Relaxed structures: BiITe on PtSeS

In the stack, the two sheets are strained by up to about 3% to share a cell.

The stack (Bi9I9Pt13S13Se13Te9), relaxed in r2SCAN+rVV10:
66
Lattice="13.0349 0 0 -6.5174 11.2885 0 0 0 23.8217" pbc="T T F"
Se 2.001 0.58 7.008
Se 11.533 1.445 7.011
Se 8.027 2.317 7.009
Se 4.512 3.183 7.01
Se 1 4.042 7.005
Se -2.511 4.913 7.003
Se 7.016 5.792 7.009
Se 3.512 6.655 7.007
Se 0.002 7.522 6.993
Se -3.517 8.401 6.998
Se 6.012 9.268 7.009
Se 2.517 10.133 7.003
Se -1 11.005 7
Pt 1.502 6.074 8.346
Pt -2.008 6.948 8.336
Pt 0.505 9.551 8.339
Pt -3.006 10.423 8.348
Pt 0 0.001 8.362
Pt 9.528 0.869 8.359
Pt 6.02 1.738 8.357
Pt 2.507 2.604 8.359
Pt -1.005 3.472 8.357
Pt 8.521 4.344 8.359
Pt 5.013 5.209 8.361
Pt 7.518 7.819 8.355
Pt 4.011 8.683 8.359
S -1.496 8.97 9.546
S 7.525 0.28 9.569
S 4.021 1.158 9.576
S 0.501 2.029 9.584
S 10.021 2.899 9.581
S 6.518 3.764 9.583
S 3.002 4.628 9.577
S -0.511 5.507 9.558
S 9.024 6.381 9.566
S 5.514 7.234 9.583
S 1.997 8.093 9.561
S -5.005 9.846 9.576
S 4.511 10.706 9.584
Te 2.478 1.423 13.016
Te 6.821 1.434 13.022
Te 11.176 1.425 13.01
Te 0.325 5.182 13.031
Te 4.659 5.188 13.017
Te 9.001 5.176 13.024
Te -1.872 8.949 13.044
Te 6.819 8.945 13.016
Te 2.487 8.964 13.028
Bi 0.309 0.173 14.736
Bi 4.651 0.177 14.746
Bi 9.002 0.17 14.74
Bi -1.866 3.926 14.742
Bi 2.484 3.935 14.743
Bi 6.825 3.931 14.744
Bi -4.038 7.693 14.746
Bi 0.314 7.695 14.749
Bi 4.662 7.695 14.742
I 0.312 2.675 16.829
I 4.658 2.675 16.833
I 9.004 2.683 16.831
I -1.862 6.443 16.828
I 2.479 6.439 16.831
I 6.823 6.444 16.833
I -4.035 10.203 16.829
I 0.312 10.204 16.829
I 4.653 10.206 16.829
